Relaxed structures: MoSTe on MoSi2N4

In the stack, the two sheets are strained by up to about 3% to share a cell.

The stack (Mo7N16S3Si8Te3), relaxed in r2SCAN+rVV10:
37
Lattice="5.7955 0 0 -2.8978 5.0191 0 0 0 27.9686" pbc="T T F"
N 1.449 0.836 7.003
N 4.347 0.836 7.003
N 0 3.346 7.003
N 2.898 3.346 7.003
Si 0 1.673 7.494
Si 2.898 1.673 7.494
Si -1.449 4.183 7.494
Si 1.449 4.183 7.494
N 0 1.673 9.232
N 2.898 1.673 9.232
N -1.449 4.183 9.232
N 1.449 4.183 9.232
Mo 0 0 10.479
Mo 2.898 0 10.479
Mo -1.449 2.51 10.479
Mo 1.449 2.509 10.479
N 0 1.673 11.726
N 2.898 1.673 11.726
N -1.449 4.183 11.726
N 1.449 4.182 11.726
Si 0 1.673 13.461
Si 2.898 1.673 13.46
Si -1.449 4.183 13.461
Si 1.449 4.182 13.461
N 1.448 0.837 13.956
N 4.346 0.836 13.956
N 0 3.346 13.957
N 2.899 3.346 13.955
Te 2.243 0.169 17.607
Te -0.655 1.844 17.607
Te 2.24 3.516 17.608
Mo 0.31 0.17 19.5
Mo 3.208 1.843 19.5
Mo 0.31 3.516 19.501
S 2.242 0.171 20.97
S -0.656 1.843 20.97
S 2.242 3.516 20.97
